Relaxed structures from a DFT study of an interstitial O2 molecule in amorphous InGaZnO4 (cooled at 3 K/ps)

They can include metastable forms and reference structures, such as a clean host or a free molecule. Learned potentials proposed many of the starting structures, and made any amorphous part.

A periodic cell (Ga24In24O98Zn24, charge -2), relaxed in HSE06:
170
Lattice="12.854 0 0 0 12.854 0 0 0 12.854" pbc="T T T"
O 0.203 7.833 0.026
In 3.414 3.901 0.073
In 6.122 11.853 0.352
O 12.662 2.397 0.472
O 10.661 9.797 0.475
O 1.86 0.043 0.7
O 10.144 0.044 0.682
Zn 1.323 6.182 0.741
O 5.158 2.735 0.752
Ga 11.954 4.054 0.795
Ga 11.472 8.256 0.897
In 11.675 11.485 0.946
O 10.078 7.037 1.014
Ga 1.757 8.92 0.995
O 7.885 10.883 1.055
O 7.255 6.84 1.212
In 3.734 0.877 1.317
O 0.476 10.225 1.274
In 5.413 5.957 1.383
Zn 9.756 1.743 1.512
O 7.931 2.636 1.486
O 2.567 2.648 1.565
Zn 8.677 4.525 1.683
In 7.111 8.874 1.693
O 0.151 5.121 1.818
O 3.418 5.209 1.827
O 10.503 3.605 1.859
O 2.954 10.132 1.863
O 5.619 0.244 2.053
In 0.862 1.592 2.071
O 1.76 7.468 2.158
O 4.799 7.8 2.239
O 12.668 12.671 2.465
O 5.862 10.292 2.633
In 6.099 2.576 2.667
Zn 8.911 10.966 2.692
O 11.761 8.22 2.819
In 1.449 11.289 2.788
O 6.051 4.71 2.925
Ga 4.288 9.454 2.874
O 2.493 0.208 3.131
Zn 3.287 6.773 3.116
O 8.674 8.918 3.122
Zn 3.11 3.837 3.24
In 9.899 7.017 3.169
O 10.794 11.05 3.22
O 10.272 1.185 3.355
O 8.605 5.426 3.436
In 0.158 6.529 3.382
Zn 6.176 11.983 3.613
O 4.299 2.342 3.714
O 0.048 2.481 3.797
Ga 11.455 12.727 3.843
In 11.154 3.605 3.893
O 11.335 5.633 4.123
O 8.05 12.026 4.116
Ga 6.936 5.669 4.237
Ga 11.436 9.545 4.24
Ga 3.618 0.827 4.434
O 6.976 2.097 4.45
O 0.421 10.242 4.485
O 3.641 9.416 4.612
In 8.76 1.303 4.715
O 2.046 4.312 4.775
O 4.025 6.216 4.774
O 6.759 7.459 4.752
O 1.36 7.128 4.861
O 4.654 12.222 4.852
Zn 8.345 8.532 5.043
O 10.364 8.029 5.088
Zn 1.209 2.667 5.385
O 12.162 0.151 5.509
O 10.044 2.949 5.495
Zn 1.775 8.893 5.527
In 4.881 7.904 5.67
Zn 8.964 11.35 5.737
O 2.533 1.267 5.829
Ga 2.418 5.871 5.761
O 10.864 10.518 5.822
O 6.577 4.918 5.881
Zn 6.387 3.01 5.996
Ga 3.953 11.008 6.05
O 9.232 0.245 6.385
In 0.052 11.293 6.434
Zn 11.304 1.642 6.457
Zn 11.133 6.976 6.601
O 8.455 9.68 6.62
O 2.186 10.592 6.626
O 5.195 9.817 6.671
O 3.082 7.496 6.875
O 0.025 8.289 6.909
O 0.167 2.584 7.104
O 5.122 2.267 7.189
Ga 3.581 1.367 7.329
O 11.356 5.189 7.317
O 1.416 5.471 7.317
Ga 10.392 9.648 7.445
Ga 6.624 5.697 7.55
O 7.721 2.884 7.597
O 5.871 7.426 7.624
O 12.479 9.496 7.616
O 3.941 12.375 7.577
In 9.547 4.127 7.654
Ga 0.063 4.326 7.772
Zn 8.655 1.196 7.875
In 6.798 9.541 7.88
O 10.414 2.226 8.046
O 8.386 5.857 7.974
Zn 1.196 7.228 8.21
O 10.265 7.978 8.189
O 10.267 11.134 8.518
O 6.893 11.576 8.53
O 0.528 12.056 8.481
O 2.608 2.28 8.56
In 4.019 7.422 8.72
O 5.619 4.846 8.834
In 2.268 10.824 8.791
Ga 5.223 12.139 8.936
In 0.778 1.425 8.994
In 6.109 2.766 8.974
O 2.167 8.72 9.219
Zn 8.582 7.184 9.398
Zn 8.609 11.709 9.398
Zn 2.784 4.012 9.523
O 0.586 3.922 9.559
O 7.637 8.986 9.635
O 5.148 0.953 9.699
O 3.059 5.914 9.719
O 4.193 10.793 9.663
O 8.779 0.839 9.768
O 9.921 3.957 9.823
Ga 10.224 2.107 9.911
Zn 11.222 7.881 9.908
O 11.876 1.072 10.038
O 0.131 6.853 9.993
In 11.648 11.534 10.032
O 2.072 0.473 10.54
O 4.775 8.194 10.535
O 12.039 9.547 10.49
O 6.773 3.376 10.812
Zn 6.1 5.198 10.777
Ga 3.762 1.169 10.912
Ga 0.384 5.225 10.852
O 9.88 6.82 10.914
O 7.197 6.728 11.023
In 0.956 8.667 10.999
O 3.515 2.973 11.091
Ga 6.574 8.539 11.11
O 9.604 11.526 11.116
O 2.101 10.601 11.212
Ga 10.024 4.981 11.285
Ga 3.91 9.781 11.281
Zn 3.441 6.643 11.496
O 10.028 1.959 11.813
Ga 9.16 0.296 11.9
Ga 1.549 12.211 11.932
O 12.518 12.178 11.923
Zn 11.905 1.255 12.042
O 11.771 4.795 11.954
O 1.828 5.241 12.041
O 5.53 10.072 12.163
O 4.403 0.124 12.324
O 7.376 0.408 12.276
O 4.796 5.483 12.293
O 2.757 8.38 12.281
O 7.924 8.691 12.442
Zn 9.056 10.22 12.42
In 6.901 2.387 12.516
O 8.762 4.956 12.622
Ga 8.514 6.859 12.584
